Relaxed structures: In0.25Al0.125Ga0.625As/Al0.375Ga0.625As0.75Sb0.25 on GaAs(001)

Each layer is strained to the substrate's lattice, and an alloy is one quasirandom cell.

A superlattice of the two layers (Al15As43Ga26In7Sb5), relaxed in r2SCAN:
96
Lattice="7.9917 0 0 0 7.9917 0 0 0 35.2639" pbc="T T T"
Ga 7.986 4.016 0.683
In 0.036 7.972 0.68
In 3.959 7.973 0.732
Al 3.991 4.017 0.765
As 6.019 4.083 2.12
As 1.961 3.992 2.178
As 6.01 7.884 2.282
As 1.978 0.003 2.396
In 6.025 2.034 3.704
Al 1.96 2.052 3.709
Ga 1.968 5.937 3.704
Ga 6.027 5.938 3.706
As 3.999 5.887 5.075
As 3.897 2.104 5.155
As 0.001 5.976 5.186
As 0.091 1.998 5.27
Ga 0.008 4.005 6.64
Ga 3.983 4.013 6.624
In 3.983 7.972 6.625
Ga 0.013 7.969 6.658
As 1.998 4.013 8.049
As 5.989 3.999 8.035
As 6.078 0 8.163
As 1.911 7.985 8.179
Ga 1.98 2.048 9.514
Ga 6.009 2.047 9.522
Ga 6.009 5.949 9.518
Ga 1.981 5.953 9.511
As 3.989 2.088 10.919
As 0.015 5.894 10.933
As 3.98 5.909 10.895
As 0.004 2.104 10.956
Al 3.962 4.015 12.419
Ga 0.026 4.015 12.465
In 0.02 7.98 12.465
In 3.972 7.98 12.453
As 5.976 4.087 13.801
As 2.01 3.993 13.939
As 5.988 7.897 14.047
As 2 0.011 14.133
In 5.989 2.078 15.428
Ga 5.988 5.91 15.42
Al 2.001 2.045 15.466
Ga 2 5.953 15.451
As 4.01 5.949 16.878
As 7.974 5.946 16.861
As 0.08 2.041 16.956
As 3.914 2.04 16.971
Al 4.077 7.974 18.273
Al 7.903 7.972 18.251
Ga 0.021 4.017 18.38
Ga 3.971 4.017 18.399
As 6.002 4.002 19.772
Sb 1.984 7.956 19.81
As 6.001 7.987 19.78
As 1.986 4.023 19.85
Al 6.007 2.019 21.197
Al 6.006 5.974 21.21
Ga 1.983 2.068 21.308
Al 1.982 5.904 21.382
As 4.03 2.033 22.646
As 7.955 2.032 22.705
As 4.043 5.958 22.673
As 7.941 5.96 22.73
Ga 4.07 0.008 24.016
Ga 7.898 0.008 24.098
Ga 4.014 3.986 24.124
Ga 7.974 3.989 24.2
Sb 2.028 0.003 25.584
As 5.946 0.006 25.564
As 2.038 3.998 25.589
As 5.956 3.993 25.579
Ga 5.92 2.013 26.988
Al 5.899 5.984 26.979
Ga 2.101 2.09 27.104
Ga 2.098 5.908 27.11
As 4.051 2.022 28.555
Sb 7.966 2.014 28.571
As 4.049 5.97 28.568
Sb 7.96 5.972 28.576
Al 4.089 0.007 29.962
Ga 4.04 3.989 30.032
Al 7.869 0.001 30.186
Ga 7.972 3.989 30.218
As 2.053 3.992 31.509
Sb 2.046 0.014 31.588
As 5.915 0.004 31.619
As 5.952 3.993 31.573
Al 5.963 2.03 33.028
Al 5.959 5.963 33.017
Ga 2.037 2.127 33.08
Al 2.032 5.862 33.051
As 7.984 2.102 34.432
As 0.002 5.888 34.389
As 4.016 2.114 34.513
As 3.994 5.875 34.471
